Relaxed structures from a DFT study of interstitial H near the interface of amorphous Al2O3 on amorphous InGaZnO4

They can include metastable forms and reference structures, such as a clean host or a free molecule. Learned potentials proposed many of the starting structures, and made any amorphous part.

A periodic cell (Al52Ga20HIn20O158Zn20, charge -1), relaxed in r2SCAN:
271
Lattice="11 0 0 0 11 0 0 0 25.6374" pbc="T T T"
O 7.611 9.483 0.148
O 0.297 9.922 0.181
In 2.551 3.96 0.491
Ga 8.049 3.62 0.635
O 5.688 7.221 0.612
Zn 3.586 0.563 0.704
Zn 6.984 0.202 0.765
O 8.893 5.216 1.106
Ga 5.687 5.379 1.056
In 3.544 7.536 1.069
O 1.365 7.713 1.099
In 9.427 9.086 1.067
O 6.084 3.189 1.182
O 3.841 5.396 1.24
In 10.909 6.116 1.183
O 3.338 9.806 1.546
O 3.153 2.246 1.632
Zn 10.942 2.89 1.649
O 0.419 0.96 1.719
O 9.066 2.532 1.723
Zn 1.458 9.652 1.831
O 0.935 4.453 2.138
O 5.782 0.282 2.333
O 8.746 10.612 2.403
O 9.631 7.497 2.502
Ga 5.788 2.101 2.607
O 6.369 5.542 2.831
Zn 8.419 5.814 3
Ga 10.334 0.303 3.055
O 4.267 7.681 3.067
Ga 2.821 2.034 3.43
O 0.354 9.709 3.454
In 4.234 9.859 3.485
Zn 8.866 2.837 3.641
O 1.038 6.696 3.653
O 7.145 2.068 3.853
O 4.576 2.685 3.888
Zn 4.982 4.699 3.998
Ga 1.311 4.858 3.967
Ga 10.717 7.952 3.964
O 2.851 0.344 4.087
In 7.355 10.904 4.164
O 1.565 2.992 4.311
O 9.382 4.556 4.251
Zn 2.852 7.106 4.282
In 6.009 7.312 4.311
O 5.999 9.372 4.434
O 10.107 1.431 4.483
O 3.183 5.173 4.553
O 7.926 6.87 4.974
Zn 1.56 10.184 5.023
O 2.933 8.834 5.115
Ga 5.69 2.425 5.527
O 6.171 4.226 5.526
O 8.764 10.043 5.457
Zn 0.132 2.955 5.685
O 10.652 8.112 5.76
O 6.505 0.858 5.936
O 0.847 4.922 5.894
In 8.302 4.973 5.979
O 5.016 6.816 6.128
In 2.783 4.112 6.437
In 9.767 0.534 6.479
O 4.106 2.366 6.597
In 8.648 8.229 6.587
O 0.831 10.758 6.737
Zn 0.276 6.538 6.764
In 3.849 8.303 6.947
O 9.692 2.645 7
Zn 2.7 0.945 7.116
O 1.481 2.556 7.188
O 4.099 10.41 7.338
Zn 5.655 5.408 7.372
O 9.392 6.306 7.402
O 1.732 7.686 7.626
In 6.308 10.822 7.69
O 7.401 4.434 7.799
O 7.009 8.819 7.796
Ga 0.801 9.301 7.906
O 8.401 0.42 8.116
O 4.008 4.535 8.09
In 8.062 2.551 8.489
O 6.046 1.871 8.635
Ga 4.386 2.714 8.562
O 10.098 9.046 8.63
In 0.227 3.067 8.809
Zn 8.5 5.523 9.03
O 3.28 1.199 9.144
O 4.173 8.332 9.07
Ga 3.83 10.23 9.247
O 5.946 6.122 9.271
O 1.918 9.779 9.377
O 10.879 1.165 9.627
O 9.403 3.811 9.636
Zn 2.253 7.614 9.592
In 6.303 8.159 9.66
O 5.631 10.412 9.881
O 1.725 3.881 9.999
In 9.307 10.885 9.952
Zn 1.586 0.535 10.134
Ga 9.992 7.888 10.139
Ga 4.691 5.272 10.293
O 8.324 7.057 10.256
O 4.569 3.398 10.402
O 0.506 6.927 10.402
Zn 6.074 1.314 10.559
O 8.03 1.483 10.59
O 3.207 6.393 10.767
Ga 2.9 2.973 11.181
O 9.789 9.361 11.312
In 1.27 5.329 11.573
O 2.179 1.386 11.732
In 9.191 2.83 11.651
O 3.391 9.348 11.829
O 5.446 5.91 12.002
Zn 7.53 6.238 11.951
Ga 4.234 7.495 11.969
O 5.903 8.471 11.985
O 10.957 3.694 12.157
O 5.213 1.224 12.267
Zn 5.051 10.318 12.299
O 8.143 4.499 12.418
O 2.851 4.199 12.536
O 10.134 1.138 12.826
Ga 0.961 1.291 13.084
Ga 9.809 8.895 13.087
O 8.32 7.703 13.239
Ga 2.304 9.127 13.319
Zn 4.378 4.874 13.392
O 0.575 8.259 13.429
O 3.276 7.35 13.512
Ga 5.933 2.023 13.71
O 0.652 5.561 13.677
Ga 6.71 8.426 13.757
O 7.782 2.174 13.855
Al 0.005 3.971 13.894
O 1.522 10.755 13.933
O 5.877 3.832 14.043
Al 7.768 4.033 14.071
O 6.299 10.184 14.065
O 0.991 2.596 14.369
Al 0.694 6.96 14.643
O 9.497 9.909 14.574
In 9.319 1.038 14.8
O 9.496 3.854 14.854
O 7.482 5.547 15.057
O 3.117 9.232 15.118
O 5.763 7.592 15.226
O 4.148 5.688 15.337
Al 3.673 7.506 15.313
O 5.335 1.429 15.405
O 10.244 7.215 15.597
Al 1.943 10.434 15.661
Al 6.222 10.913 15.663
Al 5.841 5.66 15.823
O 2.005 6.769 15.761
O 3.083 3.392 15.854
Al 8.686 6.462 16.02
Al 9.844 8.952 16.023
Al 1.41 2.535 16.117
Al 2.518 5.056 16.103
O 7.862 0.27 16.249
O 2.232 0.998 16.322
Al 4.606 2.74 16.423
O 0.722 4.266 16.408
O 8.217 8.205 16.365
O 0.456 9.67 16.395
O 10.545 1.872 16.49
Al 9.851 3.58 16.678
O 5.747 4.081 16.798
O 5.56 9.742 16.79
Al 6.528 8.192 16.916
O 8.082 2.799 17.214
O 8.938 5.143 17.206
O 3.994 7.675 17.274
O 6.647 6.362 17.385
Al 7.296 4.314 17.619
O 2.725 10.166 17.71
Al 7.907 1.152 17.776
Al 4.199 9.323 17.817
O 4.283 1.909 17.935
O 2.634 5.231 17.873
O 1.552 2.551 18.125
Al 0.985 9.589 18.105
Al 2.625 1.042 18.162
Al 2.775 6.899 18.323
O 10.287 3.497 18.533
Al 1.146 4.343 18.454
O 1.396 7.949 18.546
O 6.489 0.526 18.642
O 10.201 9.094 18.608
Al 10.89 1.804 18.66
O 6.787 8.491 18.697
O 9.312 0.84 18.807
O 0.113 5.765 18.812
O 0.851 0.215 18.858
Al 7.222 6.781 19.137
Al 9.484 5.043 19.206
O 7.503 4.685 19.345
Al 10.712 7.433 19.253
O 8.952 6.819 19.369
Al 5.096 1.473 19.459
O 4.569 9.323 19.595
Al 9.478 10.304 19.673
Al 6.389 9.942 19.756
O 3.315 0.857 19.91
O 3.506 6.778 19.938
O 1.864 4.326 20.277
O 5.973 6.35 20.329
O 0.405 1.945 20.508
O 5.993 2.735 20.456
O 7.979 10.213 20.519
Al 0.98 0.228 20.736
Al 4.885 7.753 20.721
O 5.519 0.28 20.846
Al 6.183 4.576 20.756
O 2.031 9.76 20.819
O 9.864 4.737 20.946
Al 3.002 5.483 21.004
O 0.172 7.472 20.965
Al 3.747 10.399 20.969
O 10.423 10.433 21.111
H 8.949 1.812 21.381
Al 1.348 3.075 21.413
O 6.251 8.723 21.414
O 4.406 4.542 21.585
Al 1.685 8.211 21.75
Al 6.48 1.512 21.804
Al 0.221 5.818 21.78
O 3.67 8.395 21.962
O 8.288 1.964 22.074
O 1.958 6.371 22.133
Al 7.566 9.617 22.133
O 7.221 4.862 22.291
O 2.72 2.461 22.437
Al 8.968 4.631 22.432
O 1.033 0.448 22.551
O 0.662 4.135 22.625
O 3.874 10.967 22.784
Al 4.159 3.37 22.896
Al 10.619 10.257 22.888
O 6.865 0.04 22.993
O 9.86 6.089 23.021
O 9.046 9.125 22.99
O 5.67 2.444 23.095
Al 2.485 0.9 23.312
O 0.743 8.84 23.255
O 4.99 6.455 23.46
Al 4.12 7.922 23.595
Al 6.522 5.765 23.688
O 9.404 3.563 23.835
Al 9.271 7.543 23.772
Al 5.309 10.799 23.812
Al 8.84 1.833 23.854
O 7.568 7.157 24.146
O 10.022 0.556 24.161
Al 0.132 3.949 24.27
O 5.329 9.099 24.265
O 4.055 3.433 24.667
O 2.808 8.036 24.723
O 2.18 0.627 24.981
Al 5.754 2.678 24.979
Al 1.033 8.381 25.002
O 7.591 2.061 25.087
O 6.572 4.625 25.057
O 5.264 0.845 25.248
O 0.962 5.17 25.2
O 10.241 7.663 25.236
Al 6.571 8.234 25.18
O 0.488 2.587 25.314
Al 0.461 0.754 25.504

A periodic cell (Al52Ga20HIn20O158Zn20, charge -1), relaxed in r2SCAN:
271
Lattice="11 0 0 0 11 0 0 0 25.6374" pbc="T T T"
O 7.578 9.456 0.22
Ga 8.302 3.762 0.299
O 0.287 9.915 0.257
In 2.574 3.947 0.489
Zn 6.932 0.22 0.67
Zn 3.546 0.539 0.678
O 5.737 7.203 0.715
Ga 5.705 5.306 1.062
O 8.97 5.335 1.099
In 3.594 7.51 1.081
O 1.397 7.711 1.145
In 9.412 9.082 1.054
O 5.858 3.219 1.185
In 10.95 6.143 1.168
O 3.849 5.383 1.311
O 3.075 2.2 1.645
O 9.08 2.678 1.612
Zn 10.984 2.899 1.627
O 3.35 9.813 1.605
O 0.403 0.977 1.744
Zn 1.474 9.628 1.849
O 0.925 4.472 2.193
O 5.842 0.272 2.369
O 9.646 7.539 2.549
O 8.807 10.586 2.479
Ga 5.823 2.106 2.579
O 6.398 5.541 2.873
Zn 8.45 5.803 2.956
Ga 10.379 0.299 3.095
O 4.294 7.693 3.1
Ga 2.848 2.018 3.439
Zn 8.864 2.873 3.513
O 0.41 9.725 3.508
In 4.285 9.873 3.493
O 1.058 6.715 3.729
O 7.175 2.079 3.84
O 4.605 2.668 3.891
Zn 4.99 4.678 3.969
Ga 1.338 4.868 3.978
Ga 10.737 7.978 3.982
In 7.388 10.907 4.139
O 2.915 0.353 4.161
O 9.352 4.548 4.269
Zn 2.879 7.113 4.288
In 6.035 7.307 4.291
O 1.644 2.999 4.376
O 10.113 1.459 4.5
O 6.037 9.371 4.468
O 3.208 5.178 4.565
O 7.926 6.889 5.021
Zn 1.612 10.186 5.043
O 2.964 8.83 5.142
Ga 5.714 2.409 5.51
O 6.168 4.218 5.54
O 8.769 10.059 5.502
Zn 0.119 2.944 5.665
O 10.652 8.117 5.784
O 6.579 0.875 5.947
O 0.847 4.898 5.903
In 8.274 4.98 5.974
O 5.051 6.814 6.123
In 2.79 4.029 6.376
In 9.771 0.54 6.512
O 4.137 2.313 6.59
In 8.667 8.23 6.612
Zn 0.285 6.524 6.744
O 0.828 10.739 6.734
In 3.882 8.284 6.948
O 9.71 2.627 7.032
Zn 2.733 0.917 7.108
O 1.487 2.514 7.181
O 4.137 10.386 7.321
Zn 5.64 5.381 7.371
O 9.404 6.287 7.398
O 1.74 7.669 7.614
In 6.347 10.812 7.679
O 7.423 4.426 7.806
O 7.026 8.798 7.801
Ga 0.804 9.28 7.897
O 3.986 4.499 8.026
O 8.427 0.407 8.166
In 8.077 2.551 8.527
O 6.063 1.879 8.649
Ga 4.395 2.708 8.56
O 10.106 9.029 8.613
In 0.238 3.043 8.803
Zn 8.533 5.509 9.041
O 3.318 1.159 9.117
O 4.189 8.313 9.058
Ga 3.865 10.205 9.234
O 5.918 6.105 9.254
O 1.94 9.752 9.348
O 10.943 1.095 9.504
Zn 2.24 7.581 9.581
O 9.439 3.805 9.654
In 6.304 8.136 9.666
O 5.694 10.383 9.804
O 1.679 3.899 10.01
In 9.348 10.942 10.031
Zn 1.638 0.512 10.111
Ga 9.979 7.901 10.138
O 8.309 7.068 10.227
Ga 4.689 5.283 10.333
O 4.521 3.418 10.382
O 0.472 6.907 10.37
Zn 6.096 1.258 10.553
O 8.048 1.522 10.587
O 3.197 6.399 10.758
Ga 2.867 3.013 11.201
O 9.761 9.367 11.303
In 1.171 5.311 11.608
O 2.172 1.399 11.689
In 9.187 2.841 11.747
O 3.394 9.366 11.797
O 5.441 5.932 11.998
Zn 7.536 6.292 11.988
Ga 4.232 7.51 11.954
O 5.907 8.485 11.955
O 5.205 1.209 12.224
O 10.972 3.632 12.281
O 8.152 4.553 12.385
Zn 5.01 10.317 12.398
O 2.823 4.242 12.542
O 10.108 1.02 12.727
Ga 0.924 1.26 13.024
Ga 9.808 8.968 13.12
O 8.316 7.776 13.205
Ga 2.3 9.118 13.303
Zn 4.35 4.903 13.425
O 0.553 8.285 13.399
O 3.272 7.364 13.486
O 0.519 5.624 13.618
Ga 5.931 2.031 13.665
O 7.79 2.176 13.72
Ga 6.705 8.442 13.778
O 5.885 3.84 13.928
O 1.547 10.751 13.886
Al 7.748 4.069 14.037
Al 0.065 3.989 14.089
O 6.264 10.198 14.059
O 0.974 2.481 14.343
Al 0.64 6.99 14.633
O 9.506 9.947 14.626
In 9.313 1.081 14.783
O 9.42 3.767 14.842
O 7.479 5.617 14.981
O 3.144 9.248 15.079
O 5.743 7.617 15.213
O 5.315 1.452 15.347
O 4.142 5.707 15.324
Al 3.66 7.519 15.312
O 10.217 7.251 15.619
Al 1.971 10.448 15.628
O 1.988 6.783 15.696
Al 6.188 10.938 15.668
O 3.085 3.41 15.83
Al 5.85 5.707 15.803
O 0.677 4.276 16.023
Al 8.648 6.496 16.039
Al 1.417 2.527 16.084
Al 2.461 5.062 16.071
Al 9.85 8.984 16.108
O 7.824 0.34 16.22
O 2.255 1.003 16.304
O 8.19 8.253 16.348
Al 4.612 2.764 16.409
O 0.508 9.665 16.357
O 10.529 1.879 16.483
O 5.806 4.081 16.646
Al 9.781 3.567 16.683
O 5.546 9.75 16.79
Al 6.529 8.217 16.948
O 8.922 5.145 17.164
O 8.064 2.818 17.292
O 3.967 7.67 17.282
O 6.654 6.387 17.359
Al 7.237 4.338 17.657
O 2.757 10.172 17.695
Al 7.898 1.154 17.794
O 2.495 5.237 17.834
O 4.328 1.897 17.905
Al 4.213 9.312 17.855
Al 2.66 1.06 18.14
O 1.553 2.591 18.05
Al 1.02 9.59 18.069
Al 2.766 6.877 18.354
O 10.332 3.521 18.495
O 10.197 9.104 18.506
Al 10.896 1.794 18.636
Al 1.164 4.314 18.648
O 1.395 7.954 18.558
O 6.497 0.516 18.661
O 6.768 8.509 18.718
O 0.887 0.21 18.823
O 9.335 0.808 18.757
O 0.123 5.75 18.895
H 4.999 4.488 19.194
Al 9.457 5.059 19.226
Al 7.229 6.79 19.186
O 7.551 4.784 19.333
O 8.973 6.867 19.323
Al 10.717 7.443 19.268
Al 5.139 1.529 19.483
O 4.563 9.34 19.634
Al 9.488 10.29 19.644
Al 6.389 9.969 19.808
O 3.344 0.906 19.891
O 3.471 6.764 19.968
O 1.889 4.243 20.339
O 0.463 1.918 20.447
O 6.024 6.469 20.433
O 6.067 2.718 20.503
Al 5.956 4.593 20.535
O 8.01 10.17 20.52
Al 0.991 0.2 20.712
Al 4.865 7.776 20.763
O 5.556 0.323 20.893
O 2.091 9.764 20.854
Al 3.783 10.488 20.949
O 9.791 4.705 20.957
O 0.123 7.487 20.998
Al 2.977 5.463 21.055
O 10.466 10.352 21.068
Al 1.324 3 21.475
O 6.193 8.823 21.496
O 4.354 4.591 21.738
Al 6.617 1.641 21.844
Al 0.074 5.778 21.822
Al 1.686 8.164 21.768
O 3.625 8.241 22.029
O 1.841 6.284 22.147
Al 7.604 9.62 22.15
O 8.291 2.312 22.265
Al 8.8 4.167 22.336
O 7.151 4.825 22.27
O 0.996 0.463 22.535
O 2.707 2.43 22.502
O 0.491 3.982 22.646
O 3.867 10.92 22.779
Al 4.153 3.345 22.94
Al 10.62 10.231 22.863
O 7.006 0.098 23.029
O 9.077 9.079 22.999
O 9.833 5.947 23.114
O 5.606 2.345 23.163
Al 2.467 0.841 23.309
O 0.78 8.855 23.281
Al 6.578 5.737 23.655
O 5.044 6.475 23.716
Al 4.15 7.93 23.654
Al 5.358 10.839 23.747
Al 9.29 7.457 23.767
Al 8.724 1.724 23.89
O 10.011 0.525 24.204
O 9.312 3.545 24.207
O 7.591 7.146 24.18
Al 0.092 3.958 24.32
O 5.363 9.139 24.279
O 4.064 3.45 24.709
O 2.834 8.068 24.789
O 2.144 0.538 24.974
Al 5.723 2.632 25.037
Al 1.05 8.399 25.019
O 6.695 4.606 25.096
O 7.513 1.943 25.194
O 0.998 5.155 25.227
O 10.272 7.67 25.243
Al 6.558 8.19 25.188
O 5.206 0.796 25.261
O 0.58 2.59 25.343
Al 0.44 0.75 25.506

A periodic cell (Al52Ga20HIn20O158Zn20, charge -1), relaxed in r2SCAN:
271
Lattice="11 0 0 0 11 0 0 0 25.6374" pbc="T T T"
O 7.569 9.465 0.227
O 0.272 9.902 0.241
Ga 8.301 3.749 0.317
In 2.566 3.945 0.493
Zn 6.925 0.231 0.675
Zn 3.527 0.535 0.679
O 5.717 7.189 0.695
Ga 5.689 5.298 1.086
O 8.965 5.326 1.108
In 3.578 7.509 1.082
O 1.383 7.706 1.132
In 9.407 9.072 1.052
O 5.824 3.213 1.188
In 10.945 6.131 1.163
O 3.833 5.384 1.312
O 3.059 2.195 1.645
O 9.084 2.665 1.618
Zn 10.991 2.879 1.637
O 3.341 9.801 1.593
O 0.396 0.954 1.735
Zn 1.463 9.628 1.839
O 0.928 4.463 2.183
O 5.826 0.269 2.359
O 9.646 7.532 2.542
O 8.802 10.574 2.477
Ga 5.815 2.101 2.586
O 6.395 5.537 2.877
Zn 8.45 5.802 2.97
Ga 10.373 0.287 3.095
O 4.298 7.689 3.095
Ga 2.845 2.019 3.444
Zn 8.868 2.866 3.523
O 0.411 9.716 3.502
In 4.281 9.869 3.486
O 1.064 6.711 3.71
O 7.179 2.067 3.826
O 4.601 2.664 3.897
Zn 5.001 4.674 3.995
Ga 1.343 4.867 3.974
Ga 10.741 7.97 3.976
O 2.905 0.346 4.143
In 7.388 10.903 4.141
O 9.358 4.545 4.27
Zn 2.884 7.109 4.289
In 6.037 7.306 4.299
O 1.632 3 4.373
O 10.116 1.455 4.49
O 6.035 9.369 4.457
O 3.213 5.176 4.563
O 7.93 6.882 5.02
Zn 1.61 10.182 5.044
O 2.968 8.829 5.134
Ga 5.705 2.405 5.524
O 6.184 4.205 5.544
O 8.771 10.062 5.505
Zn 0.118 2.963 5.678
O 10.655 8.118 5.774
O 6.57 0.868 5.938
O 0.856 4.915 5.899
In 8.289 4.973 5.986
O 5.054 6.817 6.129
In 2.79 4.044 6.389
In 9.772 0.554 6.505
O 4.127 2.319 6.592
In 8.673 8.232 6.615
O 0.832 10.75 6.732
Zn 0.298 6.539 6.751
In 3.889 8.299 6.946
O 9.691 2.644 7.009
Zn 2.721 0.935 7.121
O 1.476 2.534 7.189
O 4.138 10.403 7.309
Zn 5.653 5.403 7.398
O 9.417 6.295 7.398
O 1.749 7.691 7.614
In 6.36 10.823 7.684
O 7.428 4.451 7.82
O 7.036 8.805 7.811
Ga 0.815 9.3 7.909
O 4 4.509 8.017
O 8.435 0.421 8.16
In 8.091 2.569 8.536
O 6.079 1.893 8.641
Ga 4.409 2.725 8.565
O 10.117 9.048 8.626
In 0.262 3.061 8.839
O 3.325 1.178 9.121
Zn 8.555 5.525 9.052
O 4.199 8.339 9.052
Ga 3.877 10.234 9.219
O 5.926 6.122 9.279
O 1.957 9.773 9.351
O 10.956 1.105 9.509
O 9.454 3.816 9.649
Zn 2.274 7.615 9.586
In 6.311 8.153 9.685
O 5.699 10.411 9.799
O 1.742 3.909 9.999
In 9.359 10.942 10.015
Zn 1.646 0.518 10.136
O 8.338 7.083 10.235
Ga 10.004 7.92 10.16
O 4.557 3.424 10.382
Ga 4.723 5.288 10.381
O 0.51 6.94 10.371
Zn 6.115 1.278 10.561
O 8.072 1.526 10.593
O 3.225 6.422 10.765
Ga 2.901 3.006 11.21
O 9.806 9.395 11.319
In 1.258 5.355 11.593
O 2.182 1.403 11.706
In 9.207 2.839 11.779
O 3.385 9.364 11.836
O 5.907 8.508 11.929
O 5.467 5.947 12.03
Zn 7.567 6.299 12.003
Ga 4.247 7.524 11.981
O 5.222 1.245 12.235
O 0.007 3.69 12.198
O 8.136 4.541 12.376
Zn 4.983 10.349 12.415
O 2.892 4.261 12.523
O 10.126 1.087 12.808
Ga 0.949 1.259 13.066
Ga 9.814 8.986 13.14
O 8.317 7.802 13.185
Ga 2.291 9.093 13.338
Zn 4.379 4.928 13.469
O 3.286 7.337 13.507
O 0.542 8.275 13.457
O 0.638 5.634 13.628
Ga 5.954 2.062 13.681
O 7.811 2.202 13.741
Ga 6.703 8.454 13.764
O 1.551 10.744 13.908
O 5.909 3.864 14.008
Al 0.134 4.001 13.981
O 6.247 10.212 14.035
Al 7.803 4.086 14.059
O 1.107 2.562 14.299
O 9.504 9.963 14.64
O 9.532 3.836 14.748
Al 0.631 6.972 14.695
In 9.267 1.102 14.882
O 7.516 5.611 15.004
O 3.136 9.23 15.096
O 5.739 7.635 15.176
Al 3.695 7.512 15.331
O 5.324 1.459 15.351
O 4.181 5.703 15.381
Al 1.979 10.443 15.648
O 2.006 6.777 15.742
O 10.198 7.22 15.68
Al 6.159 10.922 15.655
O 3.119 3.42 15.843
Al 5.902 5.65 15.849
Al 1.468 2.519 16.065
O 0.715 4.276 16.104
Al 2.493 5.061 16.1
Al 9.839 8.981 16.113
Al 8.595 6.488 16.153
O 7.772 0.277 16.253
O 2.326 1 16.294
O 10.675 1.861 16.436
Al 4.632 2.759 16.415
O 8.187 8.286 16.359
O 0.507 9.66 16.361
Al 9.91 3.599 16.578
O 8.302 2.712 16.824
O 5.824 4.068 16.755
O 5.487 9.738 16.754
Al 6.514 8.253 16.917
O 8.916 5.083 17.214
O 6.673 6.467 17.295
O 3.955 7.671 17.309
Al 7.319 3.898 17.699
O 2.743 10.169 17.724
Al 7.785 1.23 17.786
O 4.33 1.925 17.924
O 2.538 5.214 17.873
Al 4.205 9.311 17.876
Al 2.678 1.067 18.143
O 1.576 2.575 18.064
Al 0.998 9.589 18.071
Al 2.726 6.883 18.338
H 6.828 2.511 18.5
O 10.332 3.502 18.467
O 10.165 9.111 18.505
O 6.433 0.342 18.642
Al 10.882 1.78 18.579
Al 1.156 4.297 18.624
O 1.361 7.955 18.567
O 9.272 0.852 18.725
O 6.701 8.468 18.719
O 0.844 0.198 18.822
O 0.122 5.75 18.885
Al 9.447 5.05 19.145
Al 7.176 6.725 19.075
Al 10.672 7.445 19.245
O 7.457 4.726 19.302
O 8.925 6.837 19.267
Al 5.202 1.505 19.442
Al 9.454 10.33 19.615
O 4.535 9.324 19.671
Al 6.38 9.916 19.8
O 3.356 0.898 19.883
O 3.437 6.739 19.957
O 1.862 4.241 20.348
O 5.939 6.367 20.329
O 0.437 1.912 20.427
O 7.995 10.137 20.517
O 5.926 2.803 20.562
Al 0.959 0.201 20.699
Al 4.836 7.747 20.743
Al 6.155 4.617 20.786
O 5.581 0.347 20.908
O 9.742 4.723 20.904
O 2.071 9.768 20.863
Al 3.766 10.5 20.937
O 0.083 7.495 20.981
Al 2.928 5.472 21.065
O 10.429 10.368 21.058
Al 1.279 2.99 21.465
O 6.192 8.751 21.493
O 4.357 4.601 21.678
Al 0.023 5.793 21.764
Al 1.656 8.169 21.76
Al 6.575 1.651 21.852
O 3.597 8.195 22.024
O 1.781 6.27 22.149
Al 7.584 9.605 22.142
O 8.255 2.333 22.265
O 7.188 4.849 22.31
Al 8.879 4.186 22.37
O 0.978 0.471 22.528
O 2.674 2.456 22.509
O 0.375 3.941 22.621
Al 10.596 10.235 22.849
O 3.857 10.924 22.768
Al 4.136 3.36 22.919
O 6.988 0.088 23.039
O 9.057 9.072 22.998
O 9.779 5.936 23.073
O 5.598 2.38 23.174
Al 2.451 0.846 23.299
O 0.758 8.854 23.271
Al 4.141 7.897 23.645
Al 6.587 5.744 23.722
O 5.037 6.438 23.677
Al 9.279 7.455 23.758
Al 5.338 10.82 23.751
Al 8.689 1.713 23.884
O 9.988 0.523 24.194
O 9.298 3.538 24.224
O 7.587 7.152 24.208
Al 0.086 3.923 24.323
O 5.348 9.117 24.271
O 4.045 3.47 24.695
O 2.822 8.042 24.775
O 2.133 0.523 24.963
Al 5.697 2.631 25.042
Al 1.039 8.388 25.007
O 6.694 4.601 25.12
O 7.493 1.94 25.203
O 0.984 5.137 25.209
O 10.265 7.651 25.228
Al 6.551 8.204 25.205
O 5.183 0.793 25.25
O 0.576 2.568 25.343
Al 0.427 0.734 25.497
